Relaxed crystal structures

LiHf3B8 (P6/mmm), relaxed in r2SCAN:
{"group": "P6/mmm", "cell": {"a": 3.122, "c": 13.948}, "sites": [["Li", "1a", 0, 0, 0], ["Hf", "2e", 0, 0, 0.2492], ["Hf", "1b", 0, 0, 0.5], ["B", "4h", "1/3", "2/3", 0.1283], ["B", "4h", "1/3", "2/3", 0.3747]]}

Hf3VB8 (P6/mmm), relaxed in r2SCAN:
{"group": "P6/mmm", "cell": {"a": 3.102, "c": 13.464}, "sites": [["V", "1a", 0, 0, 0], ["Hf", "2e", 0, 0, 0.239], ["Hf", "1b", 0, 0, 0.5], ["B", "4h", "1/3", "2/3", 0.1107], ["B", "4h", "1/3", "2/3", 0.3698]]}

Hf3VB8 (P6/mmm), relaxed in LDA:
{"group": "P6/mmm", "cell": {"a": 3.071, "c": 13.227}, "sites": [["V", "1a", 0, 0, 0], ["Hf", "2e", 0, 0, 0.2391], ["Hf", "1b", 0, 0, 0.5], ["B", "4h", "1/3", "2/3", 0.1107], ["B", "4h", "1/3", "2/3", 0.3699]]}

ScHf3B8 (P6/mmm), relaxed in r2SCAN:
{"group": "P6/mmm", "cell": {"a": 6.273, "c": 3.487}, "sites": [["Sc", "1a", 0, 0, 0], ["Hf", "3f", 0.5, 0, 0], ["B", "2d", "1/3", "2/3", 0.5], ["B", "6m", 0.1665, 0.333, 0.5]]}

MgHf3B8 (Pmmm), relaxed in r2SCAN:
{"group": "Pmmm", "cell": {"a": 3.122, "b": 5.406, "c": 6.991}, "sites": [["Mg", "1a", 0, 0, 0], ["Hf", "1f", 0.5, 0.5, 0], ["Hf", "1c", 0, 0, 0.5], ["Hf", "1h", 0.5, 0.5, 0.5], ["B", "4u", 0, 0.3323, 0.2503], ["B", "4v", 0.5, 0.1659, 0.2502]]}

CaHf3B8 (P6/mmm), relaxed in r2SCAN:
{"group": "P6/mmm", "cell": {"a": 3.156, "c": 14.478}, "sites": [["Ca", "1a", 0, 0, 0], ["Hf", "2e", 0, 0, 0.2606], ["Hf", "1b", 0, 0, 0.5], ["B", "4h", "1/3", "2/3", 0.1423], ["B", "4h", "1/3", "2/3", 0.3801]]}

CaHf3B8 (P6/mmm), relaxed in LDA:
{"group": "P6/mmm", "cell": {"a": 3.119, "c": 14.226}, "sites": [["Ca", "1a", 0, 0, 0], ["Hf", "2e", 0, 0, 0.2605], ["Hf", "1b", 0, 0, 0.5], ["B", "4h", "1/3", "2/3", 0.1423], ["B", "4h", "1/3", "2/3", 0.3801]]}

CaHf3B8 (P6/mmm), relaxed in r2SCAN:
{"group": "P6/mmm", "cell": {"a": 3.155, "c": 28.979}, "sites": [["Ca", "2e", 0, 0, 0.19], ["Hf", "2e", 0, 0, 0.0597], ["Hf", "2e", 0, 0, 0.3205], ["Hf", "2e", 0, 0, 0.4398], ["B", "2c", "1/3", "2/3", 0], ["B", "4h", "1/3", "2/3", 0.119], ["B", "4h", "1/3", "2/3", 0.2612], ["B", "4h", "1/3", "2/3", 0.3801], ["B", "2d", "1/3", "2/3", 0.5]]}

CaHf3B8 (P6/mmm), relaxed in r2SCAN:
{"group": "P6/mmm", "cell": {"a": 6.348, "c": 3.552}, "sites": [["Ca", "1a", 0, 0, 0], ["Hf", "3f", 0.5, 0, 0], ["B", "2d", "1/3", "2/3", 0.5], ["B", "6m", 0.1705, 0.341, 0.5]]}
